Relaxed crystal structures

FeCrS2 (P-3m1), relaxed in r2SCAN:
{"group": "P-3m1", "cell": {"a": 3.451, "c": 5.833}, "sites": [["Cr", "1a", 0, 0, 0], ["Fe", "1b", 0, 0, 0.5], ["S", "2d", "1/3", "2/3", 0.247]]}
